Relaxed crystal structures

HgZn3Se3S (R3m), relaxed in r2SCAN:
{"group": "R3m", "cell": {"a": 8.087, "c": 9.935}, "sites": [["Hg", "3a", 0, 0, 0], ["Zn", "9b", 0.1616, 0.8384, 0.328], ["S", "3a", 0, 0, 0.2589], ["Se", "9b", 0.8241, 0.1759, 0.9084]]}

Hg2ZnSe2I2 (C2), relaxed in r2SCAN:
{"group": "I2", "cell": {"a": 6.169, "b": 6.413, "c": 11.764, "beta": 90.64}, "sites": [["Zn", "2a", 0, 0, 0], ["Hg", "4c", 0.124, 0.4519, 0.2448], ["Se", "4c", 0.2769, 0.2074, 0.0973], ["I", "4c", 0.7689, 0.7306, 0.1228]]}

Hg2ZnSe2Br2 (C2), relaxed in r2SCAN:
{"group": "I2", "cell": {"a": 5.855, "b": 6.276, "c": 11.729, "beta": 90.05}, "sites": [["Zn", "2a", 0, 0, 0], ["Hg", "4c", 0.1193, 0.4649, 0.246], ["Se", "4c", 0.2833, 0.2235, 0.096], ["Br", "4c", 0.7814, 0.7566, 0.123]]}

HgZnSeI2 (Cm), relaxed in r2SCAN:
{"group": "Im", "cell": {"a": 13.124, "b": 4.134, "c": 6.192, "beta": 91.94}, "sites": [["Zn", "2a", 0, 0, 0], ["Hg", "2a", 0.344, 0, 0.8857], ["Se", "2a", 0.015, 0.5, 0.2108], ["I", "2a", 0.8282, 0, 0.7424], ["I", "2a", 0.1461, 0, 0.711]]}

ZnSeI4 (I-4), relaxed in r2SCAN:
{"group": "I-4", "cell": {"a": 7.915, "c": 7.349}, "sites": [["Zn", "2a", 0, 0, 0], ["Se", "2c", 0, 0.5, 0.25], ["I", "8g", 0.1701, 0.1858, 0.2352]]}

ZnSeBr4 (I-4), relaxed in r2SCAN:
{"group": "I-4", "cell": {"a": 7.366, "c": 6.713}, "sites": [["Zn", "2a", 0, 0, 0], ["Se", "2c", 0, 0.5, 0.25], ["Br", "8g", 0.1657, 0.1856, 0.2384]]}

ZnI2 (I-42d), relaxed in r2SCAN:
{"group": "I-42d", "cell": {"a": 6.361, "c": 11.481}, "sites": [["Zn", "4a", 0, 0, 0], ["I", "8d", 0.239, 0.25, 0.125]]}

Zn4Te3Se (I-42m), relaxed in r2SCAN:
{"group": "I-42m", "cell": {"a": 6.005, "c": 11.986}, "sites": [["Se", "2a", 0, 0, 0], ["Te", "2b", 0, 0, 0.5], ["Te", "4d", 0, 0.5, 0.25], ["Zn", "8i", 0.2378, 0.2378, 0.1204]]}

Rb3ZnSbSe (R3m), relaxed in r2SCAN:
{"group": "R3m", "cell": {"a": 6.185, "c": 23.478}, "sites": [["Zn", "3a", 0, 0, 0], ["Sb", "3a", 0, 0, 0.103], ["Se", "3a", 0, 0, 0.9027], ["Rb", "3a", 0, 0, 0.2613], ["Rb", "3a", 0, 0, 0.5004], ["Rb", "3a", 0, 0, 0.7488]]}

HgZn2Se2I2 (Fmm2), relaxed in r2SCAN:
{"group": "Fmm2", "cell": {"a": 8.568, "b": 8.05, "c": 12.535}, "sites": [["Zn", "8b", 0.25, 0.25, 0], ["Hg", "4a", 0, 0, 0.1516], ["Se", "8d", 0.2833, 0, 0.1109], ["I", "8c", 0, 0.2569, 0.3695]]}

Zn4AsSe2I (I-42m), relaxed in r2SCANh:
{"group": "I-42m", "cell": {"a": 5.824, "c": 11.662}, "sites": [["As", "2a", 0, 0, 0], ["I", "2b", 0, 0, 0.5], ["Se", "4d", 0, 0.5, 0.25], ["Zn", "8i", 0.2169, 0.2169, 0.133]]}

Zn4AsTeSeI (I-4), relaxed in SCAN:
{"group": "I-4", "cell": {"a": 5.927, "c": 11.838}, "sites": [["As", "2a", 0, 0, 0], ["I", "2b", 0, 0, 0.5], ["Se", "2c", 0, 0.5, 0.25], ["Te", "2d", 0, 0.5, 0.75], ["Zn", "8g", 0.2031, 0.2273, 0.1292]]}

Zn4SbSe2I (I-42m), relaxed in r2SCANh:
{"group": "I-42m", "cell": {"a": 5.928, "c": 12.044}, "sites": [["Sb", "2a", 0, 0, 0], ["I", "2b", 0, 0, 0.5], ["Se", "4d", 0, 0.5, 0.25], ["Zn", "8i", 0.2283, 0.2283, 0.1382]]}

Zn4SbSe2Br (I-42m), relaxed in r2SCANh:
{"group": "I-42m", "cell": {"a": 5.813, "c": 12.007}, "sites": [["Sb", "2a", 0, 0, 0], ["Br", "2b", 0, 0, 0.5], ["Se", "4d", 0, 0.5, 0.25], ["Zn", "8i", 0.2361, 0.2361, 0.1352]]}

Zn4SbSe2Br (I-42m), relaxed in r2SCAN:
{"group": "I-42m", "cell": {"a": 5.813, "c": 12.007}, "sites": [["Sb", "2a", 0, 0, 0], ["Br", "2b", 0, 0, 0.5], ["Se", "4d", 0, 0.5, 0.25], ["Zn", "8i", 0.2361, 0.2361, 0.1352]]}

Zn4Te3Se (Pmn21), relaxed in r2SCAN:
{"group": "Pmn2_1", "cell": {"a": 8.469, "b": 7.33, "c": 6.969}, "sites": [["Se", "2a", 0, 0.8308, 0], ["Te", "2a", 0, 0.1613, 0.5002], ["Te", "4b", 0.2489, 0.3313, 0.0006], ["Zn", "2a", 0, 0.8287, 0.355], ["Zn", "2a", 0, 0.1478, 0.8798], ["Zn", "4b", 0.261, 0.3268, 0.3801]]}
